Relaxed structures: F-43m GaAs(110) on Pm-3m Ca3BiN(110)

3 cells of GaAs(110) on 2 of Ca3BiN(110), with [1-1-2] along [1-10]; the film is strained by −0.3% and −0.3% in the plane and +0.3% along its normal. The learned potential PET-MAD placed the film on the substrate, for up to three pairs of terminations. DFT then relaxed up to 6 Å on each side of the interface, with the rest of the substrate held and the rest of the film rigid, and the same atoms of each slab alone.

The interface (36 As, 14 Bi, 42 Ca, 36 Ga and 14 N atoms), relaxed in r2SCAN+rVV10:
142
Lattice="0 6.897 0 -9.7538 0 0 0 0 61.44" pbc="T T F"
Ca -7.319 5.337 6.853
Ca -2.442 5.337 6.853
Ca -4.876 3.282 8.171
Ca 0.001 3.282 8.171
N -7.319 3.603 8.211
N -2.442 3.603 8.211
Bi -4.879 6.813 8.205
Bi -0.002 6.813 8.205
Ca -7.314 1.623 9.735
Ca -2.437 1.623 9.735
Ca -7.314 5.089 10.043
Ca -2.437 5.089 10.043
N -7.317 0.005 11.643
Ca -4.876 0.014 11.626
N -2.44 0.005 11.643
Ca 0.001 0.014 11.626
Bi -4.88 3.398 11.641
Bi -0.003 3.398 11.641
Ca -7.315 1.724 13.334
Ca -2.438 1.724 13.334
Ca -7.315 5.173 13.334
Ca -2.438 5.173 13.334
Bi -4.877 0 15.058
Bi 0 0 15.058
N -7.315 3.449 15.058
Ca -4.877 3.449 15.058
N -2.438 3.449 15.058
Ca 0 3.449 15.058
Ca -7.315 1.724 16.782
Ca -2.438 1.724 16.782
Ca -7.315 5.173 16.782
Ca -2.438 5.173 16.782
N -7.315 0 18.506
Ca -4.877 0 18.506
N -2.438 0 18.506
Ca 0 0 18.506
Bi -4.877 3.449 18.506
Bi 0 3.449 18.506
Ca -7.315 1.724 20.23
Ca -2.438 1.724 20.23
Ca -7.315 5.173 20.23
Ca -2.438 5.173 20.23
Bi -4.877 0 21.955
Bi 0 0 21.955
N -7.315 3.449 21.955
Ca -4.877 3.449 21.955
N -2.438 3.449 21.955
Ca 0 3.449 21.955
Ca -7.315 1.724 23.679
Ca -2.438 1.724 23.679
Ca -7.315 5.173 23.679
Ca -2.438 5.173 23.679
Ca -4.875 0.008 25.337
Ca -0.021 0.026 25.401
Bi -4.879 3.405 25.433
Bi -0.013 3.409 25.36
N -7.281 6.886 25.416
N -2.478 6.894 25.382
Ca -7.377 5.009 26.932
Ca -2.416 5.093 27.036
Ca -7.342 1.608 27.301
Ca -2.456 1.652 27.261
N -2.427 3.54 28.748
N -7.329 3.562 28.739
Bi -0.106 6.844 28.713
Ca -0.026 3.216 28.91
Ca -4.901 3.276 29.013
Bi -4.803 6.765 29.049
Ca -7.518 5.367 30.051
Ca -2.395 5.096 30.337
Ga -4.64 0.287 31.926
As -3.689 2.587 32.078
As -0.228 4.543 32.243
As -7.072 0.227 32.301
Ga -1.349 2.44 32.666
Ga -7.76 4.947 33.089
As -3.673 5.869 34.08
Ga -4.303 3.499 34.261
Ga -1.24 5.677 34.264
Ga -7.708 1.143 34.423
As -0.392 1.073 34.398
As -6.748 3.384 34.514
Ga -4.365 6.891 36.249
As -3.613 2.336 36.319
As -0.386 4.598 36.316
As -6.829 0.002 36.377
Ga -1.196 2.291 36.372
Ga -7.692 4.623 36.407
Ga -7.668 1.148 38.344
As -0.355 1.153 38.344
Ga -4.417 3.447 38.344
As -6.857 3.452 38.344
Ga -1.166 5.746 38.344
As -3.606 5.751 38.344
As -6.857 0.003 40.348
As -3.606 2.302 40.348
Ga -1.166 2.298 40.348
Ga -7.668 4.597 40.348
As -0.355 4.601 40.348
Ga -4.417 6.896 40.348
Ga -7.668 1.148 42.351
As -0.355 1.153 42.351
Ga -4.417 3.447 42.351
As -6.857 3.452 42.351
Ga -1.166 5.746 42.351
As -3.606 5.751 42.351
As -6.857 0.003 44.355
As -3.606 2.302 44.355
Ga -1.166 2.298 44.355
Ga -7.668 4.597 44.355
As -0.355 4.601 44.355
Ga -4.417 6.896 44.355
Ga -7.668 1.148 46.359
As -0.355 1.153 46.359
Ga -4.417 3.447 46.359
As -6.857 3.452 46.359
Ga -1.166 5.746 46.359
As -3.606 5.751 46.359
As -6.857 0.003 48.363
As -3.606 2.302 48.363
Ga -1.166 2.298 48.363
Ga -7.668 4.597 48.363
As -0.355 4.601 48.363
Ga -4.417 6.896 48.363
Ga -7.676 1.162 50.348
Ga -4.425 3.461 50.348
Ga -1.174 5.76 50.348
As -0.369 1.175 50.381
As -6.872 3.474 50.381
As -3.621 5.773 50.381
As -6.853 0 52.349
As -3.602 2.299 52.349
As -0.35 4.598 52.349
Ga -1.156 2.29 52.452
Ga -7.659 4.589 52.452
Ga -4.407 6.888 52.452
Ga -7.907 1.482 53.939
Ga -4.655 3.781 53.939
Ga -1.404 6.08 53.939
As -0.467 1.307 54.611
As -6.969 3.606 54.611
As -3.718 5.905 54.611

The strained slab of F-43m GaAs(110) alone (36 As and 36 Ga atoms), relaxed in r2SCAN+rVV10:
72
Lattice="0 6.897 0 -9.7538 0 0 0 0 35.84" pbc="T T F"
As -6.991 0.156 6.67
As -3.74 2.456 6.67
As -0.489 4.755 6.67
Ga -4.679 0.335 7.346
Ga -1.428 2.634 7.345
Ga -7.931 4.933 7.346
Ga -7.684 1.136 8.826
Ga -4.433 3.435 8.825
Ga -1.181 5.734 8.825
As -0.375 1.147 8.928
As -6.878 3.446 8.928
As -3.627 5.745 8.928
As -6.895 0.027 10.888
Ga -4.448 0.013 10.929
As -3.643 2.326 10.888
Ga -1.197 2.313 10.929
Ga -7.699 4.612 10.929
As -0.392 4.625 10.888
Ga -7.692 1.153 12.91
As -0.379 1.157 12.91
As -6.881 3.457 12.91
Ga -4.441 3.452 12.91
As -3.63 5.755 12.91
Ga -1.19 5.751 12.91
As -6.881 0.008 14.914
Ga -4.441 0.004 14.914
As -3.63 2.307 14.914
Ga -1.19 2.303 14.914
Ga -7.692 4.602 14.914
As -0.379 4.606 14.914
Ga -7.692 1.153 16.918
As -0.379 1.157 16.918
As -6.881 3.457 16.918
Ga -4.441 3.452 16.918
As -3.63 5.755 16.918
Ga -1.19 5.751 16.918
As -6.881 0.008 18.922
Ga -4.441 0.004 18.922
As -3.63 2.307 18.922
Ga -1.19 2.303 18.922
Ga -7.692 4.602 18.922
As -0.379 4.606 18.922
Ga -7.692 1.153 20.926
As -0.379 1.157 20.925
As -6.881 3.457 20.925
Ga -4.441 3.452 20.926
As -3.63 5.755 20.925
Ga -1.19 5.751 20.926
As -6.881 0.008 22.929
Ga -4.441 0.004 22.929
As -3.63 2.307 22.929
Ga -1.19 2.303 22.929
Ga -7.692 4.602 22.929
As -0.379 4.606 22.929
Ga -7.7 1.167 24.914
As -0.393 1.179 24.948
As -6.896 3.478 24.948
Ga -4.449 3.466 24.914
As -3.645 5.777 24.948
Ga -1.198 5.765 24.914
As -6.877 0.005 26.916
As -3.626 2.304 26.916
As -0.374 4.603 26.916
Ga -1.18 2.294 27.018
Ga -7.683 4.593 27.018
Ga -4.431 6.892 27.018
Ga -7.931 1.487 28.506
Ga -4.679 3.786 28.506
Ga -1.428 6.085 28.506
As -0.491 1.312 29.177
As -6.993 3.611 29.177
As -3.742 5.91 29.177
